Relaxed surfaces of Zr4BN (Imma)

Miller indices refer to the conventional cell with roughly a = 6.6 Å, b = 6.7 Å, c = 9.4 Å. A slab's termination, or an adsorbate's site, needn't be the most stable one. Unless it was free, the lattice is the bulk crystal's, which may come from another functional.

A (101) slab with BZr4 beyond the crystal's formula (4 B, 3 N and 16 Zr atoms), relaxed in PBEsol:
23
Lattice="6.6209 0 0 -3.2601 5.7626 0 0 0 23.1228" pbc="T T F"
Zr 3.238 0.042 7.468
Zr 0.079 0.089 7.615
Zr -1.522 2.818 7.609
Zr 1.642 2.768 7.615
B 3.377 1.891 8.849
B -1.563 4.773 8.849
N 0.05 1.902 8.903
Zr 1.683 0.949 10.161
Zr 5.061 1.041 10.211
Zr 0.006 3.727 10.211
Zr 3.464 3.772 10.238
N -1.57 2.846 11.561
Zr 0.017 1.921 12.884
Zr 3.475 1.966 12.911
Zr -1.58 4.651 12.911
Zr 1.798 4.743 12.961
N 3.431 3.791 14.22
B 5.044 0.919 14.274
B 0.104 3.801 14.274
Zr -1.618 2.874 15.513
Zr 1.839 2.924 15.507
Zr 3.401 5.603 15.507
Zr 0.243 5.65 15.655

A (101) slab with Zr8 beyond the crystal's formula (10 B, 10 N and 48 Zr atoms), relaxed in PBEsol:
68
Lattice="6.6209 0 0 -0.1007 11.5253 0 0 0 28.4984" pbc="T T F"
Zr 4.888 8.596 7.537
Zr 3.403 5.419 7.613
Zr 1.501 8.649 7.617
Zr -0.069 11.291 7.584
Zr 3.067 11.291 7.562
Zr 6.523 5.615 7.656
Zr 5.132 2.856 7.812
Zr 2.066 2.598 7.862
B 1.63 4.676 8.869
B 6.519 7.579 8.862
N 1.487 10.433 8.904
B 4.807 10.487 8.865
N 4.996 4.725 8.973
Zr 4.699 0.926 10.122
Zr 1.566 0.749 10.196
Zr 3.344 3.794 10.238
Zr 4.975 6.544 10.23
Zr 1.527 6.593 10.248
Zr 6.491 9.527 10.161
Zr 3.109 9.653 10.22
Zr 6.58 3.866 10.299
N 3.106 11.474 11.543
N 6.554 5.719 11.598
Zr 3.213 1.756 12.877
Zr 6.449 1.845 12.941
Zr 4.938 4.813 12.902
Zr -0.064 7.532 12.937
Zr 1.535 10.539 12.876
Zr 4.696 10.623 12.885
Zr 1.499 4.852 12.963
Zr 3.155 7.604 12.987
B 1.529 0.902 14.227
N 4.842 0.915 14.215
B 6.507 3.795 14.249
B 3.147 9.558 14.249
N 1.552 6.675 14.283
B 4.865 6.689 14.271
Zr 4.895 2.739 15.536
Zr 3.138 11.511 15.511
Zr 6.458 0.058 15.562
Zr 1.456 2.777 15.597
Zr 6.565 5.745 15.557
Zr 3.181 5.834 15.622
Zr 1.597 8.493 15.613
Zr 4.759 8.576 15.622
N 6.461 1.872 16.9
N 3.188 7.642 16.955
Zr 6.435 3.724 18.199
Zr 1.419 1.046 18.268
Zr 4.867 0.997 18.25
Zr 3.05 3.796 18.26
Zr 4.828 6.841 18.303
Zr 3.184 9.463 18.279
Zr 6.423 9.589 18.337
Zr 1.695 6.665 18.376
N 1.398 2.865 19.526
B 6.495 0.011 19.637
B 4.763 2.914 19.63
B 1.487 8.629 19.634
N 4.807 8.683 19.595
Zr 4.328 4.993 20.636
Zr 1.262 4.735 20.687
Zr 6.492 1.975 20.842
Zr 2.991 2.171 20.885
Zr 3.226 7.824 20.937
Zr 6.363 7.825 20.915
Zr 4.792 10.467 20.882
Zr 1.406 10.519 20.961

A (101) slab with N2Zr16 beyond the crystal's formula (8 B, 10 N and 48 Zr atoms), relaxed in PBEsol:
66
Lattice="6.6711 0 0 0 11.4387 0 0 0 28.4984" pbc="T T F"
Zr 1.668 8.572 7.541
Zr 5.003 8.361 7.648
Zr 1.668 2.701 7.706
Zr 0.117 11.43 7.659
Zr 3.219 11.43 7.659
Zr 3.414 5.602 7.814
Zr 6.593 5.602 7.814
Zr 5.003 2.768 7.895
B 3.338 9.44 8.859
B 6.669 9.44 8.859
N 1.668 0.857 8.96
N 5.003 6.599 8.966
Zr 0.107 1.87 10.228
Zr 3.228 1.87 10.228
Zr 1.668 4.612 10.156
Zr 5.003 4.673 10.228
Zr 3.448 7.542 10.24
Zr 6.559 7.542 10.24
Zr 5.003 10.32 10.242
Zr 1.668 10.439 10.179
N 1.668 2.796 11.589
N 5.003 8.496 11.578
Zr 1.668 0.958 12.878
Zr 0.12 3.715 12.907
Zr 3.216 3.715 12.907
Zr 5.003 6.656 12.891
Zr 3.452 9.421 12.924
Zr 6.555 9.421 12.924
Zr 5.003 0.811 12.97
Zr 1.668 6.531 12.961
B 0 1.814 14.249
B 3.336 1.814 14.249
N 1.668 4.674 14.246
B 0 7.533 14.249
B 3.336 7.533 14.249
N 5.003 10.392 14.252
Zr 1.668 2.817 15.529
Zr 5.003 8.535 15.537
Zr 5.003 2.67 15.62
Zr 0.116 5.646 15.574
Zr 3.219 5.646 15.574
Zr 1.668 8.411 15.608
Zr 3.455 11.352 15.592
Zr 6.551 11.352 15.592
N 5.003 0.832 16.909
N 1.668 6.57 16.92
Zr 3.443 1.757 18.27
Zr 6.564 1.757 18.27
Zr 5.003 4.628 18.319
Zr 1.668 4.746 18.256
Zr 0.112 7.525 18.258
Zr 3.223 7.525 18.258
Zr 1.668 10.394 18.271
Zr 5.003 10.455 18.343
N 5.003 2.771 19.539
N 1.668 8.467 19.532
B 0.002 5.627 19.64
B 3.334 5.627 19.64
Zr 1.668 0.86 20.604
Zr 0.078 9.465 20.684
Zr 3.257 9.465 20.684
Zr 5.003 0.927 20.793
Zr 3.452 3.636 20.839
Zr 6.554 3.636 20.839
Zr 1.668 6.706 20.851
Zr 5.003 6.494 20.957

A (101) slab (8 B, 8 N and 32 Zr atoms), relaxed in PBEsol:
48
Lattice="6.6209 0 0 -0.1007 11.5253 0 0 0 25.7513" pbc="T T F"
N 3.316 7.729 7.834
Zr 1.721 6.785 8.717
Zr 5.088 1.03 8.778
Zr 1.618 1.066 8.941
Zr 0.054 3.717 8.927
Zr 3.212 3.787 8.947
Zr 4.845 6.846 8.871
Zr 3.305 9.493 8.867
Zr 6.486 9.58 8.942
N 1.645 2.883 10.233
B 4.936 2.868 10.18
B 3.256 5.762 10.154
B 1.584 8.63 10.161
N 4.888 8.641 10.189
B 6.506 11.521 10.18
Zr 0.013 1.933 11.499
Zr 3.252 2.021 11.545
Zr 1.678 4.712 11.538
Zr 3.271 7.693 11.53
Zr 6.502 7.777 11.53
Zr 4.927 10.475 11.529
Zr 4.854 4.754 11.565
Zr 1.487 10.525 11.563
N 3.257 3.834 12.882
N 6.517 9.589 12.869
Zr 1.666 2.898 14.189
Zr 4.847 2.948 14.222
Zr 3.272 5.646 14.221
Zr 6.503 5.73 14.222
Zr 1.475 8.711 14.213
Zr 4.92 8.669 14.186
Zr -0.099 11.402 14.206
Zr 3.14 11.49 14.253
N 1.508 10.54 15.518
B 3.268 1.902 15.571
B 1.569 4.793 15.59
N 4.886 4.782 15.563
B 6.518 7.66 15.597
B 4.838 10.554 15.571
Zr 1.635 0.832 16.811
Zr 3.288 3.843 16.809
Zr -0.059 9.636 16.805
Zr 3.099 9.706 16.824
Zr 6.469 3.93 16.884
Zr 4.929 6.577 16.88
Zr 4.787 0.868 16.973
Zr 1.432 6.637 17.035
N 6.458 5.694 17.917
